Relaxed structures: R-3m NaTmS2(10-14) on Cc Ga2Se3(010)

4 cells of NaTmS2(10-14) on 3 of Ga2Se3(010), with [1-210] along [101]; the film is strained by +2.3% and −0.2% in the plane and −0.2% along its normal. The learned potential PET-MAD placed the film on the substrate, for up to three pairs of terminations. DFT then relaxed up to 6 Å on each side of the interface, with the rest of the substrate held and the rest of the film rigid, and the same atoms of each slab alone.

The interface (48 Ga, 28 Na, 56 S, 72 Se and 28 Tm atoms), relaxed in r2SCAN+rVV10:
232
Lattice="4.5158 6.3271 0 -15.4574 6.3271 0 0 0 56" pbc="T T F"
Se -11.115 5.337 7.398
Se -4.457 5.337 7.398
Se 2.2 5.337 7.398
Se 0.116 2.292 7.55
Se -8.683 8.619 7.55
Se -2.026 8.619 7.55
Ga -9.167 6.401 8.005
Ga -2.509 6.401 8.005
Ga 4.149 6.401 8.005
Se -3.367 2.235 9.383
Se -12.166 8.562 9.383
Se -5.508 8.562 9.383
Ga -1.055 2.98 9.486
Ga -12.035 6.078 9.466
Ga -5.377 6.078 9.466
Ga 1.281 6.078 9.466
Ga -9.855 9.307 9.486
Ga -3.197 9.307 9.486
Se -7.743 5.409 9.671
Se -1.085 5.409 9.671
Se -9.884 11.736 9.671
Ga -4.388 3.164 11.409
Ga -13.187 9.491 11.409
Ga -6.529 9.491 11.409
Se 0.042 2.112 11.499
Se -10.97 5.493 11.482
Se -4.313 5.493 11.482
Se 2.345 5.493 11.482
Se -8.757 8.439 11.499
Se -2.1 8.439 11.499
Se -3.293 2.11 13.343
Se -12.092 8.437 13.343
Se -5.434 8.437 13.343
Ga -1.078 3.166 13.407
Se -7.607 5.497 13.363
Se -0.95 5.497 13.363
Ga -9.878 9.492 13.407
Ga -3.22 9.492 13.407
Se -9.749 11.824 13.363
Se -11.105 5.426 15.225
Se -4.448 5.426 15.225
Se 2.21 5.426 15.225
Ga -8.762 6.134 15.3
Ga -2.104 6.135 15.3
Ga -10.904 12.462 15.3
Se -0.048 2.263 15.447
Ga -4.362 2.971 15.372
Se -8.847 8.59 15.447
Se -2.19 8.59 15.447
Ga -13.162 9.298 15.372
Ga -6.504 9.298 15.372
Se -3.208 2.333 17.309
Se -7.692 5.274 17.329
Se -1.035 5.274 17.329
Ga -12.135 6.329 17.265
Ga -5.478 6.329 17.265
Ga 1.18 6.329 17.265
Se -12.007 8.66 17.309
Se -5.35 8.66 17.309
Se -9.834 11.601 17.329
Se 0.121 2.333 19.196
Se -11.021 5.274 19.175
Se -4.364 5.274 19.175
Se 2.294 5.274 19.175
Ga -8.807 6.329 19.24
Ga -2.149 6.329 19.24
Ga 4.509 6.329 19.24
Se -8.678 8.66 19.196
Se -2.021 8.66 19.196
Se -3.377 2.263 21.058
Ga -1.033 2.971 21.133
Se -12.176 8.59 21.058
Se -5.518 8.59 21.058
Ga -9.833 9.298 21.133
Ga -3.175 9.298 21.133
Ga -12.091 6.135 21.205
Ga -5.433 6.134 21.205
Ga 1.224 6.134 21.205
Se -7.776 5.426 21.28
Se -1.119 5.426 21.28
Se -9.918 11.753 21.28
Ga -4.407 3.165 23.098
Ga 2.251 3.166 23.098
Se -10.936 5.497 23.142
Se -4.279 5.497 23.142
Se 2.379 5.497 23.142
Ga -6.549 9.492 23.098
Se 0.036 2.11 23.162
Se -8.763 8.437 23.162
Se -2.106 8.437 23.162
Se -12.068 8.395 24.95
Se -9.754 11.845 24.878
Se -7.537 5.475 24.995
Se -5.422 8.427 25.022
Ga -9.903 9.539 25.005
Se -3.347 2.182 25.106
Ga -7.708 3.154 25.109
Ga -1.071 3.166 25.116
Se -1.102 5.51 25.074
Se 2.351 5.352 26.829
Ga -8.828 6.17 26.815
Se -11.181 5.519 26.89
Ga -6.628 9.433 26.872
Ga -10.752 12.395 26.921
Se -8.896 8.616 27.027
Ga -13.117 9.257 26.977
Se 0.035 2.196 27.096
Ga -2.081 6.104 27.13
Ga -4.412 3.045 27.163
Se -2.203 8.579 27.228
Se -4.461 5.476 27.474
Se -2.978 2.117 28.837
Se -0.844 5.099 28.913
Se -8.046 5.393 28.938
Ga 1.331 6.058 28.901
Se -11.877 8.596 28.878
Se -5.532 8.863 28.904
Se -9.829 11.503 28.919
Ga -12.274 6.274 29.017
Ga -6.045 6.582 29.219
S 2.204 5.48 31.005
S -11.582 5.792 31.301
S 0.026 2.255 31.599
Tm -8.915 6.252 31.627
S -6.187 6.714 31.584
Na -12.627 8.938 31.574
Tm -6.643 9.441 31.623
Na -10.354 12.153 31.596
Tm -2.576 1.821 31.66
Na -5.825 3.898 31.702
Tm -0.399 4.857 31.682
Na -3.415 7.262 31.7
S -9.29 8.923 31.67
S -3.018 4.427 31.814
S -0.688 7.546 31.824
S -8.621 3.663 31.881
S -2.552 1.685 34.342
S -9.162 6.423 34.306
Tm -9.515 9.091 34.318
S -6.881 9.626 34.3
Na 0.304 2.049 34.377
S -0.275 4.879 34.358
Tm -11.798 5.948 34.44
Tm -0.695 7.547 34.44
Na -8.494 3.576 34.535
Tm -2.957 4.384 34.456
Na 2.567 5.209 34.473
Na -6.201 6.718 34.473
S -12.2 8.621 34.451
S -9.937 11.794 34.452
S -5.609 3.904 34.558
S -3.359 7.053 34.557
S -2.96 4.349 37.11
S -11.818 5.931 37.11
S -0.702 7.513 37.11
S -9.56 9.095 37.11
Na -2.346 1.566 37.199
Tm -5.645 3.937 37.199
Na -0.088 4.729 37.199
Na -8.946 6.311 37.199
Tm -3.387 7.1 37.199
Tm -12.245 8.682 37.199
Na -6.688 9.475 37.199
Tm -9.987 11.846 37.199
S 0.526 1.947 37.29
S -8.332 3.529 37.29
S 2.784 5.111 37.29
S -6.074 6.693 37.29
S -5.676 3.908 39.886
S -3.418 7.072 39.886
S -12.276 8.654 39.886
S -10.018 11.817 39.886
Tm 0.497 1.914 39.975
Tm -8.36 3.496 39.975
Na -2.803 4.288 39.976
Tm 2.755 5.078 39.975
Na -11.661 5.87 39.976
Tm -6.103 6.659 39.975
Na -0.546 7.452 39.976
Na -9.403 9.034 39.976
S -2.19 1.506 40.066
S 0.068 4.67 40.066
S -8.789 6.252 40.066
S -6.531 9.415 40.066
S 0.466 1.886 42.663
S -8.391 3.468 42.663
S 2.724 5.049 42.663
S -6.134 6.631 42.663
Tm -2.218 1.473 42.752
Na -5.519 3.847 42.752
S -2.647 4.229 42.842
Tm 0.04 4.637 42.752
S -11.505 5.811 42.842
Tm -8.818 6.218 42.752
Na -3.261 7.011 42.752
S -0.389 7.393 42.842
Na -12.119 8.593 42.752
S -9.247 8.974 42.842
Tm -6.56 9.382 42.752
Na -9.861 11.756 42.752
S -2.259 1.524 45.502
S -0.001 4.687 45.502
S -8.859 6.269 45.502
S -6.601 9.433 45.502
Na 0.589 1.858 45.596
Na -8.269 3.44 45.596
S -5.39 3.765 45.589
Tm -2.678 4.213 45.597
Na 2.847 5.022 45.596
Tm -11.535 5.795 45.597
Na -6.011 6.604 45.596
S -3.132 6.928 45.589
Tm -0.42 7.377 45.597
S -11.99 8.51 45.589
Tm -9.277 8.959 45.597
S -9.732 11.673 45.589
Tm -5.529 3.864 48.23
Tm -3.271 7.028 48.23
Tm -12.129 8.61 48.23
Tm -9.871 11.773 48.23
S -2.812 4.313 48.331
S -11.67 5.895 48.331
S -0.555 7.477 48.331
S -9.412 9.058 48.331
Na -2.115 1.413 48.394
Na 0.143 4.577 48.394
Na -8.715 6.159 48.394
Na -6.457 9.322 48.394
S 0.736 1.749 48.509
S -8.122 3.33 48.509
S 2.994 4.912 48.509
S -5.864 6.494 48.509

The strained slab of R-3m NaTmS2(10-14) alone (28 Na, 56 S and 28 Tm atoms), relaxed in r2SCAN+rVV10:
112
Lattice="4.5158 6.3271 0 -15.4574 6.3271 0 0 0 30.24" pbc="T T F"
S 0.116 2.177 6.67
S -8.741 3.759 6.67
S 2.374 5.341 6.67
S -6.483 6.923 6.67
Na -5.851 4.072 6.757
Na -3.592 7.236 6.756
Na -12.45 8.816 6.756
Na -10.192 11.981 6.756
S -2.864 4.308 6.853
S -11.721 5.89 6.853
S -0.606 7.472 6.853
S -9.464 9.054 6.853
Tm -2.444 1.618 6.968
Tm -0.186 4.782 6.968
Tm -9.043 6.364 6.968
Tm -6.785 9.527 6.968
S -2.577 1.715 9.548
Na 0.334 2.016 9.534
Na -8.523 3.598 9.534
Tm -2.998 4.406 9.55
S -0.319 4.879 9.548
Na 2.593 5.178 9.533
Tm -11.856 5.988 9.55
S -9.176 6.461 9.548
Na -6.265 6.762 9.534
Tm -0.74 7.57 9.55
Tm -9.598 9.151 9.55
S -6.918 9.624 9.548
S -5.644 3.911 9.646
S -3.386 7.075 9.646
S -12.243 8.657 9.646
S -9.985 11.82 9.646
Na -2.4 1.599 12.344
Tm -5.698 3.97 12.344
S -3.014 4.383 12.254
Na -0.142 4.763 12.344
S -11.872 5.965 12.254
Na -8.999 6.344 12.344
Tm -3.441 7.134 12.344
S -0.756 7.546 12.254
Tm -12.298 8.715 12.344
S -9.614 9.128 12.254
Na -6.741 9.508 12.344
Tm -10.04 11.879 12.344
S 0.472 1.981 12.434
S -8.385 3.562 12.434
S 2.73 5.144 12.434
S -6.128 6.726 12.434
S -5.73 3.942 15.031
S -3.472 7.105 15.031
S -12.329 8.687 15.031
S -10.071 11.851 15.031
Tm 0.444 1.947 15.12
Tm -8.414 3.529 15.12
Na -2.857 4.322 15.12
Tm 2.701 5.111 15.12
Na -11.715 5.903 15.12
Tm -6.156 6.693 15.12
Na -0.599 7.485 15.12
Na -9.457 9.067 15.12
S -2.243 1.54 15.211
S 0.015 4.703 15.211
S -8.843 6.285 15.211
S -6.585 9.449 15.211
S 0.412 1.919 17.807
S -8.445 3.501 17.807
S 2.67 5.083 17.807
S -6.187 6.664 17.807
Tm -2.272 1.506 17.896
Na -5.573 3.881 17.897
Tm -0.014 4.67 17.896
Tm -8.872 6.252 17.896
Na -3.315 7.044 17.897
Na -12.173 8.626 17.897
Tm -6.614 9.415 17.896
Na -9.915 11.79 17.897
S -2.701 4.262 17.987
S -11.559 5.844 17.987
S -0.443 7.426 17.987
S -9.301 9.008 17.987
S -2.313 1.557 20.647
S -0.055 4.72 20.647
S -8.913 6.302 20.647
S -6.655 9.466 20.647
Na 0.535 1.892 20.74
Na -8.322 3.473 20.74
S -5.444 3.798 20.734
Tm -2.731 4.247 20.742
Na 2.793 5.055 20.74
Tm -11.589 5.828 20.742
Na -6.065 6.637 20.74
S -3.186 6.961 20.734
Tm -0.473 7.41 20.742
S -12.043 8.543 20.734
Tm -9.331 8.992 20.742
S -9.786 11.707 20.734
Tm -5.582 3.898 23.375
Tm -3.324 7.061 23.375
Tm -12.182 8.643 23.375
Tm -9.924 11.806 23.375
Na -2.168 1.447 23.539
S -2.866 4.346 23.475
Na 0.089 4.61 23.539
S -11.724 5.928 23.475
Na -8.768 6.192 23.539
S -0.608 7.51 23.475
S -9.466 9.092 23.475
Na -6.51 9.355 23.539
S 0.682 1.782 23.654
S -8.175 3.364 23.654
S 2.94 4.946 23.654
S -5.918 6.527 23.654
